Relaxed surfaces of Pd3Au3Zn2Al4 (P-3m1)

Miller indices refer to the conventional cell with roughly a = 4.4 Å, c = 10.8 Å. A slab's termination, or an adsorbate's site, needn't be the most stable one. Unless it was free, the lattice is the bulk crystal's, which may come from another functional.

A (11-20) slab (16 Al, 12 Au, 12 Pd and 8 Zn atoms), relaxed in RPBE:
48
Lattice="7.7381 0 0 0 10.9386 0 0 0 20.9814" pbc="T T F"
Au 0 5.469 6.942
Au 5.164 1.933 6.965
Au 2.574 9.006 6.965
Zn 2.63 0.819 7.086
Al 7.692 2.731 7.149
Al 5.184 4.552 7.11
Al 2.554 6.387 7.11
Al 0.046 8.207 7.149
Zn 5.109 10.119 7.086
Pd 0 0 7.25
Pd 2.549 3.712 7.268
Pd 5.189 7.226 7.268
Al 3.916 2.655 9.244
Al 3.822 8.284 9.244
Zn 6.353 0.945 9.26
Al 1.202 4.606 9.252
Al 6.537 6.333 9.252
Zn 1.385 9.993 9.26
Au 1.267 1.885 9.365
Au 3.869 5.469 9.364
Au 6.471 9.053 9.365
Pd 6.415 3.72 9.63
Pd 1.323 7.218 9.63
Pd 3.869 0 9.653
Pd 0 0 11.328
Pd 2.546 3.72 11.352
Pd 5.192 7.218 11.352
Au 5.136 1.885 11.616
Au 0 5.469 11.617
Au 2.602 9.053 11.616
Zn 2.484 0.945 11.721
Al 0.047 2.655 11.737
Al 5.071 4.606 11.729
Al 2.667 6.333 11.729
Al 7.691 8.284 11.737
Zn 5.254 9.993 11.721
Pd 3.869 0 13.732
Pd 6.418 3.712 13.714
Pd 1.32 7.226 13.714
Al 3.823 2.731 13.832
Al 3.916 8.207 13.832
Zn 6.499 0.819 13.895
Al 1.315 4.552 13.872
Al 6.423 6.387 13.872
Zn 1.239 10.119 13.895
Au 1.295 1.933 14.017
Au 3.869 5.469 14.04
Au 6.443 9.006 14.017

A (11-20) slab with H added as an adsorbate (16 Al, 12 Au, 1 H, 12 Pd and 8 Zn atoms), relaxed in RPBE with the first 24 atoms held:
49
Lattice="7.7381 0 0 0 10.9386 0 0 0 20.9814" pbc="T T F"
Au 5.164 1.933 5.715
Au 0 5.469 5.692
Au 2.574 9.006 5.715
Zn 2.63 0.819 5.836
Zn 5.109 10.119 5.836
Al 7.692 2.731 5.899
Al 5.184 4.552 5.86
Al 2.554 6.387 5.86
Al 0.046 8.207 5.899
Pd 0 0 6
Pd 2.549 3.712 6.018
Pd 5.189 7.226 6.018
Zn 6.353 0.945 8.01
Al 3.916 2.655 7.994
Al 1.202 4.606 8.002
Al 6.537 6.333 8.002
Al 3.822 8.284 7.994
Zn 1.385 9.993 8.01
Au 1.267 1.885 8.115
Au 3.869 5.469 8.114
Au 6.471 9.053 8.115
Pd 3.869 0 8.403
Pd 6.415 3.72 8.38
Pd 1.323 7.218 8.38
Pd 2.546 3.725 10.083
Pd 5.161 7.206 10.123
Pd 7.728 10.919 10.071
Zn 2.466 0.954 10.448
Au 5.144 1.876 10.361
Au 7.733 5.522 10.408
Au 2.61 9.043 10.371
Al 0.058 2.651 10.462
Al 5.097 4.578 10.455
Al 2.644 6.345 10.521
Al 7.689 8.276 10.513
Zn 5.251 9.984 10.458
Pd 3.863 0.025 12.431
Pd 6.482 3.665 12.447
Al 3.813 2.668 12.579
Al 1.325 4.507 12.606
Pd 1.266 7.218 12.602
Al 3.832 8.221 12.633
Zn 1.154 10.141 12.568
Zn 6.471 0.815 12.674
Au 3.913 5.324 12.723
Al 6.396 6.368 12.658
Au 1.27 1.898 12.776
Au 6.343 8.982 12.781
H 2.448 7.982 13.738

A (11-20) slab with H added as an adsorbate (16 Al, 12 Au, 1 H, 12 Pd and 8 Zn atoms), relaxed in RPBE with the first 24 atoms held:
49
Lattice="7.7381 0 0 0 10.9386 0 0 0 20.9814" pbc="T T F"
Au 5.164 1.933 5.715
Au 0 5.469 5.692
Au 2.574 9.006 5.715
Zn 2.63 0.819 5.836
Zn 5.109 10.119 5.836
Al 7.692 2.731 5.899
Al 5.184 4.552 5.86
Al 2.554 6.387 5.86
Al 0.046 8.207 5.899
Pd 0 0 6
Pd 2.549 3.712 6.018
Pd 5.189 7.226 6.018
Zn 6.353 0.945 8.01
Al 3.916 2.655 7.994
Al 1.202 4.606 8.002
Al 6.537 6.333 8.002
Al 3.822 8.284 7.994
Zn 1.385 9.993 8.01
Au 1.267 1.885 8.115
Au 3.869 5.469 8.114
Au 6.471 9.053 8.115
Pd 3.869 0 8.403
Pd 6.415 3.72 8.38
Pd 1.323 7.218 8.38
Pd 2.558 3.703 10.119
Pd 5.184 7.221 10.092
Pd 0.004 10.918 10.059
Au 5.123 1.907 10.365
Al 0.014 2.651 10.434
Au 0.022 5.46 10.364
Au 2.622 9.067 10.408
Zn 2.493 0.937 10.484
Al 5.064 4.616 10.47
Al 2.671 6.335 10.481
Al 7.698 8.271 10.485
Zn 5.249 9.999 10.486
Pd 6.41 3.744 12.429
Pd 1.336 7.215 12.472
Zn 6.509 0.745 12.552
Al 3.805 2.699 12.607
Al 1.313 4.546 12.63
Al 6.409 6.363 12.621
Al 3.918 8.151 12.59
Zn 1.202 10.097 12.617
Pd 3.861 10.914 12.578
Au 1.185 1.945 12.694
Au 3.853 5.406 12.827
Au 6.43 8.951 12.763
H 4.146 1.284 13.715

A (11-20) slab with CO added as an adsorbate (16 Al, 12 Au, 1 C, 1 O, 12 Pd and 8 Zn atoms), relaxed in RPBE with the first 24 atoms held:
50
Lattice="7.7381 0 0 0 10.9386 0 0 0 20.9814" pbc="T T F"
Au 5.164 1.933 5.715
Au 0 5.469 5.692
Au 2.574 9.006 5.715
Zn 2.63 0.819 5.836
Zn 5.109 10.119 5.836
Al 7.692 2.731 5.899
Al 5.184 4.552 5.86
Al 2.554 6.387 5.86
Al 0.046 8.207 5.899
Pd 0 0 6
Pd 2.549 3.712 6.018
Pd 5.189 7.226 6.018
Zn 6.353 0.945 8.01
Al 3.916 2.655 7.994
Al 1.202 4.606 8.002
Al 6.537 6.333 8.002
Al 3.822 8.284 7.994
Zn 1.385 9.993 8.01
Au 1.267 1.885 8.115
Au 3.869 5.469 8.114
Au 6.471 9.053 8.115
Pd 3.869 0 8.403
Pd 6.415 3.72 8.38
Pd 1.323 7.218 8.38
Pd 7.736 10.935 10.036
Pd 2.547 3.707 10.076
Pd 5.189 7.228 10.076
Au 5.117 1.855 10.421
Au 0 5.47 10.367
Au 2.621 9.08 10.417
Zn 2.5 0.918 10.524
Al 0.027 2.654 10.46
Al 5.062 4.605 10.461
Al 2.675 6.33 10.46
Al 7.711 8.282 10.461
Zn 5.233 10.018 10.53
Al 3.757 2.8 12.525
Pd 6.378 3.719 12.451
Pd 1.364 7.216 12.451
Al 3.976 8.138 12.522
Zn 6.557 0.776 12.576
Al 1.307 4.578 12.627
Al 6.43 6.353 12.629
Zn 1.182 10.155 12.575
Au 1.235 1.989 12.735
Au 6.498 8.94 12.735
Pd 3.866 0.03 12.792
Au 3.869 5.466 12.825
C 3.88 0.009 14.744
O 3.883 0.01 15.897

A (11-20) slab with CO added as an adsorbate (16 Al, 12 Au, 1 C, 1 O, 12 Pd and 8 Zn atoms), relaxed in RPBE with the first 24 atoms held:
50
Lattice="7.7381 0 0 0 10.9386 0 0 0 20.9814" pbc="T T F"
Au 5.164 1.933 5.715
Au 0 5.469 5.692
Au 2.574 9.006 5.715
Zn 2.63 0.819 5.836
Zn 5.109 10.119 5.836
Al 7.692 2.731 5.899
Al 5.184 4.552 5.86
Al 2.554 6.387 5.86
Al 0.046 8.207 5.899
Pd 0 0 6
Pd 2.549 3.712 6.018
Pd 5.189 7.226 6.018
Zn 6.353 0.945 8.01
Al 3.916 2.655 7.994
Al 1.202 4.606 8.002
Al 6.537 6.333 8.002
Al 3.822 8.284 7.994
Zn 1.385 9.993 8.01
Au 1.267 1.885 8.115
Au 3.869 5.469 8.114
Au 6.471 9.053 8.115
Pd 3.869 0 8.403
Pd 6.415 3.72 8.38
Pd 1.323 7.218 8.38
Pd 7.7 0.025 10.054
Pd 2.572 3.677 10.1
Pd 5.186 7.231 10.115
Au 5.113 1.896 10.367
Au 7.715 5.479 10.365
Al 7.729 8.292 10.422
Au 2.653 9.004 10.423
Zn 2.482 0.9 10.474
Al 0.034 2.666 10.474
Al 5.074 4.609 10.483
Al 2.664 6.289 10.458
Zn 5.209 10.028 10.527
Pd 1.321 7.18 12.423
Pd 6.408 3.709 12.474
Zn 1.156 10.179 12.473
Zn 6.505 0.837 12.619
Al 3.827 2.763 12.6
Al 1.311 4.556 12.633
Al 6.425 6.36 12.639
Al 3.914 8.147 12.642
Pd 3.865 0.113 12.667
Au 1.293 1.961 12.733
Au 6.499 8.955 12.676
Au 3.871 5.456 12.835
C 3.581 9.598 14.185
O 3.473 9.753 15.345
